Relaxed structures: Au3Ca on amorphous ZrO2

The learned potential PET-MAD made the oxide and the electrode by melting and quenching. DFT then relaxed the atoms toward forces of 0.1 eV/Å.

A periodic stack of oxide and electrode (Au38Ca13O84Zr42), relaxed in r2SCAN:
177
Lattice="10.5 0 0 0 10.5 0 0 0 27.0569" pbc="T T T"
O 10.416 8.405 0.098
O 0.364 5.404 0.342
Zr 4.124 0.001 0.429
Zr 3.693 3.427 0.399
Zr 7.985 1.832 0.462
O 5.883 6.56 0.885
O 7.508 10.096 0.874
O 1.843 2.838 1.156
O 7.272 3.762 1.246
O 4.883 8.825 1.281
O 9.767 2.783 1.412
O 2.296 10.388 1.441
Zr 0.14 6.941 1.558
O 2.221 7.407 1.628
O 4.875 1.499 1.691
O 4.156 4.757 1.834
O 10.421 0.156 2.003
Zr 4.138 7.082 2.222
O 7.829 1.576 2.582
O 9.309 5.474 2.609
O 8.865 7.966 2.56
Zr 8.539 9.916 2.598
Zr 0.886 1.968 2.672
Zr 8.389 3.681 2.936
Zr 1.678 9.148 3.106
Zr 5.832 1.246 3.558
O 2.666 2.902 3.664
O 0.574 7.31 3.699
O 3.61 8.575 3.658
O 6.247 3.352 3.84
Zr 4.204 4.339 3.83
O 2.842 5.833 3.811
O 6.791 9.965 3.765
O 5.347 6.224 3.934
O 10.16 2.994 3.993
O 1.408 0.632 4.232
Zr 9.076 6.683 4.284
O 4.185 0.72 4.632
O 9.349 9.982 4.585
O 8.265 4.651 4.822
Zr 1.832 6.458 5.341
O 7.656 7.707 5.35
O 1.539 8.791 5.507
O 6.827 1.374 5.591
Zr 2.694 2.207 5.562
Zr 3.63 9.434 5.559
O 4.408 3.305 5.686
Zr 10.192 3.852 5.849
O 10.312 5.984 5.788
Zr 5.701 6.954 5.756
Zr 7.516 9.933 5.76
Zr 6.795 3.528 5.939
O 1.743 4.314 5.875
Zr 0.313 10.464 5.935
O 3.642 7.266 6.114
O 5.594 9.088 6.24
O 0.581 1.973 6.427
O 6.167 5.286 6.657
O 2.687 0.374 6.782
O 8.561 3.229 6.948
O 9.083 10.378 7.063
Ca 9.221 1.685 8.483
Ca 3.109 0.422 8.977
Au 1.141 1.97 10.33
Au 2.276 4.405 10.528
Au 6.11 8.513 10.634
Au 7.395 2.741 10.711
Au 9.841 4.084 10.667
Au 0.53 9.835 10.822
Au 8.21 0.198 10.924
Au 5.429 0.769 10.858
Ca 7.245 5.655 11.093
Au 4.137 6.424 11.224
Au 4.834 3.757 11.27
Au 3.425 9.153 11.305
Au 8.783 8.177 11.436
Ca 0.901 6.769 11.584
Ca 3.004 1.336 12.65
Au 10.06 1.421 12.707
Au 1.092 3.727 13.004
Au 5.873 2.385 13.396
Ca 5.804 8.732 13.457
Au 8.721 6.622 13.59
Au 2.779 7.824 13.652
Au 7.915 0.474 13.961
Ca 3.964 4.93 14.211
Ca 0.055 9.293 14.468
Au 1.014 5.908 14.615
Ca 9.007 3.601 14.796
Au 1.181 1.627 14.986
Au 3.195 10.172 15.06
Au 6.765 6.009 15.498
Au 5.808 0.606 15.701
Au 7.731 8.835 15.688
Au 4.531 7.631 15.925
Au 6.111 3.39 15.981
Au 9.55 6.868 16.232
Au 3.598 2.176 16.444
Au 1.391 3.918 16.649
Au 9.881 1.819 17.164
Ca 1.812 6.788 17.587
Au 0.285 9.593 17.681
Au 3 9.549 17.816
Au 5.713 9.306 17.903
Au 9.509 4.585 17.957
Au 8.125 10.434 18.028
Au 6.777 4.858 18.244
Au 3.505 4.309 18.562
Au 4.72 6.832 18.671
Ca 5.698 1.895 18.819
Ca 8.295 7.424 18.804
Ca 1.863 1.733 18.967
O 1.499 6.627 19.842
O 0.615 3.006 20.341
O 5.322 3.287 20.585
Zr 0.358 5.087 20.571
O 7.951 2.035 20.741
O 9.407 6.41 20.657
O 7.758 8.472 20.681
O 3.091 9.27 20.714
O 5.654 0.355 20.766
Zr 7.567 10.386 20.896
O 9.931 0.081 21.02
Zr 2.928 7.277 21.034
O 3.097 1.862 21.051
Zr 9.817 2.135 21.501
Zr 6.917 3.624 21.637
Zr 3.626 3.805 21.648
Zr 3.915 0.174 21.78
O 4.301 5.996 21.832
O 9.411 4.039 22.105
O 1.829 5.125 22.083
Zr 8.317 7.171 22.142
O 7.157 5.474 22.275
O 1.65 8.072 22.584
Zr 0.402 9.761 22.584
O 7.376 0.008 23.028
O 6.531 7.802 22.955
O 5.219 3.897 23.076
O 9.384 8.631 23.129
O 2.188 0.103 23.221
O 10.117 1.223 23.328
O 4.199 8.928 23.259
O 7.514 2.759 23.476
O 2.774 3.21 23.575
Zr 5.517 6.188 23.618
O 4.758 1.051 23.716
O 9.105 6.299 23.954
Zr 8.748 4.343 24.163
Zr 5.955 9.413 24.151
Zr 1.92 5.116 24.285
O 3.514 6.445 24.358
Zr 2.58 8.303 24.426
Zr 8.715 0.455 24.637
Zr 2.639 1.495 24.615
Zr 5.732 2.643 24.699
O 0.217 4.106 24.701
O 6.852 5.033 24.831
O 1.071 6.964 24.942
O 0.142 9.672 24.906
O 5.723 7.54 25.299
Zr 9.601 7.79 25.264
O 7.921 9.17 25.299
O 7.102 1.47 25.665
O 2.639 9.772 25.945
O 1.242 1.639 25.976
O 4.026 1.751 26.143
O 2.473 4.23 26.082
O 5.445 9.894 26.067
O 8.697 3.66 26.173
O 5.375 3.864 26.364
O 9.457 0.882 26.533
O 8.202 6.886 26.651
Zr 0.353 3.574 26.769
Zr 6.98 5.194 26.899
Zr 0.75 10.284 26.938
Zr 6.569 8.359 27.01

A periodic stack of oxide and electrode (Au38Ca13O84Zr42), relaxed in r2SCAN:
177
Lattice="10.5 0 0 0 10.5 0 0 0 26.0468" pbc="T T T"
O 9.056 4.399 0.048
O 4.774 10.222 0.009
O 4.045 3.212 0.115
Zr 1.683 5.708 0.054
Zr 6.643 6.266 0.058
Zr 3.752 8.505 0.112
Zr 7.937 2.598 0.19
O 0.619 1.079 0.373
Zr 2.147 2.428 0.633
O 4.895 6.834 0.741
O 8.555 0.756 0.85
O 6.08 1.732 0.827
O 6.649 4.335 1.023
O 2.494 7.203 1.331
O 6.785 9.11 1.33
O 0.141 6.328 1.427
O 1.839 4.271 1.493
O 8.089 6.7 1.477
O 9.47 9.11 1.792
Zr 5.09 3.428 1.852
O 3.677 1.412 1.958
Zr 5.488 0.098 2.054
Zr 9.144 4.984 2.129
Zr 10.083 0.722 2.211
O 8.837 2.833 2.209
O 4.113 9.067 2.306
Zr 0.658 7.877 2.612
O 1.216 2.095 2.732
O 3.958 4.863 2.846
O 1.212 9.899 2.756
Zr 4.08 6.979 2.879
Zr 7.718 8.216 2.974
O 6.151 6.873 3.124
O 5.955 2.323 3.38
Zr 2.576 0.696 3.617
Zr 1.927 4.087 3.589
O 10.498 4.632 3.639
O 6.697 9.966 3.636
O 7.717 4.683 3.731
O 2.149 7.196 3.907
O 9.561 7.604 3.937
O 9.227 0.88 4.013
Zr 8.003 2.623 4.171
O 3.189 2.64 4.329
O 4.218 0.281 4.81
Zr 6.474 5.886 4.942
O 4.46 6.646 4.953
O 7.205 7.941 5.168
O 1.491 0.515 5.409
Zr 4.918 2.412 5.393
O 2.01 4.82 5.503
O 6.845 1.476 5.62
O 9.367 2.754 5.697
Zr 6.706 9.975 5.689
O 5.912 4.117 5.806
Zr 2.646 6.698 5.921
Zr 10.074 0.882 6.107
Zr 9.113 7.625 6.13
O 8.187 5.801 6.21
O 8.825 9.751 6.157
Ca 10.37 4.678 6.291
O 0.479 7.021 6.453
Zr 3.235 10.417 6.74
O 2.666 8.511 6.855
O 3.978 1.863 7.045
O 5.26 9.678 6.995
Ca 7.094 4.572 7.939
Au 4.247 5.838 8.318
Au 1.021 0.741 8.539
Ca 1.154 8.227 8.573
Au 9.24 2.257 8.722
Ca 5.659 8.454 8.814
Ca 3.23 2.815 8.918
Au 8.663 7.453 8.954
Au 8.414 10.203 9.272
Au 6.595 1.926 9.425
Au 9.777 4.862 9.368
Au 1.889 5.559 9.671
Au 3.18 10.195 9.872
Au 5.321 4.215 10.442
Au 3.451 7.606 10.771
Au 1.419 1.698 11.166
Au 10.442 7.062 11.222
Au 8.028 4.08 11.39
Au 10.445 9.857 11.519
Au 4.842 1.71 11.587
Au 8.031 8.49 11.586
Au 5.37 9.474 11.585
Au 6.071 6.558 11.739
Ca 8.029 1.108 11.927
Ca 0.651 4.444 12.362
Au 3.685 5.352 12.521
Ca 2.77 10.298 13.026
Au 8.388 6.174 13.227
Au 1.804 7.408 13.193
Au 2.913 2.801 13.355
Au 0.126 1.185 13.637
Ca 5.843 3.749 13.843
Au 5.715 0.351 13.922
Au 8.858 3.488 13.993
Ca 5.287 7.684 14.4
Ca 9.73 8.701 14.368
Au 8.24 1.049 15.088
Au 2.68 5.826 15.341
Au 0.998 3.171 15.428
Au 10.269 5.654 15.377
Au 2.608 8.649 15.563
Au 2.753 0.866 15.924
Au 7.863 6.806 16.02
Au 3.7 3.437 16.183
Au 6.979 9.379 16.223
Au 5.693 1.457 16.397
Au 5.588 5.372 16.426
Ca 8.315 3.707 16.95
Au 4.443 9.51 17.468
Ca 2.995 6.874 18.114
Zr 6.268 1.443 19.017
O 7.602 3.076 19.002
O 7.866 0.321 19.09
O 5.101 6.589 19.221
O 2.813 4.966 19.409
O 1.29 7.229 19.678
O 4.867 2.747 19.93
O 0.152 3.309 20.025
Zr 4.706 4.796 20.021
Zr 5.431 8.497 19.987
O 7.536 8.257 20.054
O 0.279 10.36 20.136
O 5.342 0.071 20.322
Zr 1.031 5.253 20.337
O 9.369 5.496 20.372
Zr 8.636 3.523 20.64
Zr 8.798 9.961 20.562
Zr 1.565 8.892 20.85
O 3.601 8.154 20.953
O 2.617 0.271 21.081
O 6.81 4.995 21.053
Zr 0.893 1.635 21.24
Zr 7.999 6.702 21.298
O 9.144 1.562 21.356
O 9.846 8.247 21.538
Zr 4.268 1.432 21.583
O 2.611 2.769 21.558
O 6.479 2.199 21.854
O 4.381 5.163 22.031
O 1.88 5.692 22.06
O 5.989 7.711 22.05
O 7.692 10.022 22.288
O 0.501 3.572 22.683
O 8.276 3.715 22.733
Zr 3.613 7.041 22.746
O 1.754 8.201 22.787
O 0.609 0.584 22.919
Zr 6.103 4.07 22.949
Zr 7.925 1.468 23.128
O 8.917 6.28 23.061
O 4.945 0.326 23.261
Zr 2.485 4.038 23.257
O 4.325 2.933 23.375
Zr 10.374 7.672 23.466
Zr 6.185 9.155 23.547
Zr 9.751 4.293 24.088
O 4.435 8.176 24.199
O 6.386 5.389 24.348
O 3.004 5.831 24.427
O 6.63 2.643 24.502
O 9.204 2.262 24.616
Zr 1.125 0.082 24.741
O 7.256 0.123 24.695
O 0.287 6.106 24.687
O 9.885 9.178 24.699
O 2.755 1.287 24.974
Zr 4.877 1.548 25.033
O 7.207 7.987 24.954
O 1.423 3.768 25.091
O 1.98 8.938 25.437
Zr 8.295 9.418 26.029

A periodic stack of oxide and electrode (Au38Ca13O84Zr42), relaxed in r2SCAN:
177
Lattice="10.5 0 0 0 10.5 0 0 0 26.5052" pbc="T T T"
Zr 7.317 5.377 0.285
O 5.226 8.719 0.274
Zr 9.211 8.666 0.313
O 2.898 0.025 0.371
Zr 3.953 7.107 0.396
Zr 10.216 3.719 0.53
O 8.867 1.885 0.613
Zr 6.751 1.957 0.935
O 1.449 2.345 0.873
O 1.199 4.907 1.03
O 7.708 7.427 1.06
O 2.261 7.977 1.092
O 0.335 10.109 1.093
O 5.58 6.066 1.218
O 5.697 0.38 1.523
O 10.211 7.475 1.574
O 6.606 3.878 1.696
O 8.85 4.968 1.746
O 8.256 9.781 1.763
O 3.602 3.507 1.968
Zr 6.28 9.04 2.115
Zr 2.323 9.767 2.243
Zr 1.387 6.407 2.306
Zr 9.596 0.795 2.5
O 3.505 6.418 2.562
O 10.138 2.875 2.668
Zr 4.903 4.813 2.735
O 7.693 1.7 2.973
Zr 1.879 2.643 3.006
Zr 8.682 6.886 2.995
O 4.171 9.064 3.072
O 1.026 0.555 3.294
O 3.361 1.094 3.275
Zr 8.102 3.703 3.367
O 6.685 7.576 3.519
O 2.044 4.553 3.779
O 0.026 6.191 3.764
O 1.749 8.256 3.796
O 5.966 3.574 3.983
O 6.46 10.136 4.089
O 8.119 5.428 4.38
Zr 3.705 7.34 4.521
O 9.008 8.159 4.549
O 9.42 0.558 4.571
Zr 4.427 0.128 4.677
O 4.715 5.59 4.725
O 1.221 2.547 5.031
Zr 7.53 1.087 5.15
Zr 0.379 7.542 5.324
O 8.225 3.068 5.375
Zr 7.021 8.345 5.471
Zr 0.829 0.544 5.592
O 4.89 8.585 5.593
O 5.447 1.616 5.7
Zr 1.584 4.458 5.735
O 2.251 6.586 5.743
Zr 5.137 3.743 5.829
O 2.821 0.108 5.94
O 0.285 9.221 6.43
O 3.279 3.873 6.5
O 10.399 5.777 6.478
O 7.615 10.035 6.46
Zr 8.285 4.995 6.553
O 7.578 6.852 6.637
O 6.419 4.279 7.19
Au 0.309 1.933 7.946
Ca 9.154 9.883 8.073
Ca 3.146 0.388 8.274
Ca 0.512 6.29 8.814
Au 9.241 3.941 9.001
Ca 6.276 3.653 9.42
Au 1.477 3.698 9.836
Au 5.604 0.657 10.024
Au 7.964 6.197 10.103
Au 8.222 1.483 10.334
Au 2.087 8.748 10.428
Au 7.349 8.943 10.433
Au 4.713 8.575 10.473
Au 9.961 8.404 10.565
Ca 0.582 0.91 10.889
Au 3.433 2.147 10.863
Au 5.32 5.954 11.097
Au 2.516 5.841 11.339
Au 10.296 5.266 11.709
Au 7.588 4.477 12.299
Au 5.639 2.418 12.518
Au 8.937 9.97 12.652
Ca 3.839 10.444 12.937
Au 9.24 2.274 12.992
Au 3.836 7.484 13.149
Ca 1.918 3.483 13.275
Ca 6.974 7.408 13.297
Au 4.861 4.81 13.584
Ca 0.56 7.747 13.65
Au 0.796 0.513 13.88
Au 6.701 0.334 14.03
Au 9.594 4.659 14.374
Au 8.693 9 15.225
Ca 7.011 3.384 15.29
Au 5.06 8.877 15.419
Au 2.856 6.655 15.586
Au 2.354 9.391 15.656
Au 2.168 1.604 16.124
Au 4.037 3.789 16.064
Au 1.275 4.362 16.096
Au 4.915 1.149 16.212
Au 9.878 2.33 16.186
Au 5.628 6.198 16.192
Au 8.421 6.402 16.19
Au 7.7 0.792 16.711
Au 0.669 6.799 17.327
Au 6.86 8.677 17.446
Ca 10.476 10.071 17.404
Ca 3.237 5.634 18.377
Au 9.115 7.838 18.736
Ca 3.588 9.832 18.748
O 1.256 10.053 19.365
O 3.023 7.55 19.637
O 2.063 4.026 19.816
O 8.608 4.748 19.945
O 4.789 5.182 20.141
Zr 1.045 7.903 20.213
O 5.254 9.294 20.291
O 8.776 0.173 20.363
Zr 0.037 4.382 20.452
Zr 7.371 9.163 20.517
O 9.824 2.407 20.603
O 4.141 1.521 20.759
Zr 3.725 3.472 20.78
Zr 6.936 5.188 20.814
Zr 0.305 0.523 20.857
O 6.62 7.179 20.93
O 0.412 6.261 21.082
Zr 4.474 7.402 21.173
Zr 8.053 1.843 21.568
O 6.43 3.376 21.569
O 3.14 9.241 21.697
O 6.67 0.395 21.782
O 0.438 9.171 21.782
Zr 4.698 0.027 22.012
O 1.563 1.603 21.975
O 8.245 8.601 22.34
O 2.953 6.82 22.449
O 3.002 3.904 22.536
O 10.432 4.098 22.523
O 8.025 5.583 22.782
O 5.396 5.769 22.756
O 5.391 8.447 22.831
O 9.316 0.723 22.976
O 7.904 2.718 23.416
Zr 1.386 2.905 23.429
Zr 6.964 7.32 23.38
Zr 2.553 8.625 23.541
Zr 9.785 9.209 23.573
Zr 6.511 4.185 23.857
Zr 10.21 5.701 23.853
O 0.576 7.526 23.877
Zr 3.531 5.489 23.957
O 4.097 10.334 24.042
O 1.288 10.013 24.312
O 1.523 4.868 24.401
O 4.682 3.807 24.454
O 8.57 7.966 24.835
Zr 8.535 1.565 24.913
O 3.505 7.469 24.904
O 2.46 2.066 24.974
O 6.572 6.005 25.026
O 10.448 2.449 25.136
O 9.565 10.288 25.431
O 6.818 0.682 25.601
O 9.426 5.14 25.632
O 7.283 3.465 25.756
Zr 4.786 0.099 25.945
Zr 1.092 0.689 25.941
O 3.555 5.267 26.124
Zr 3.283 3.291 26.408
O 4.847 2.11 26.484
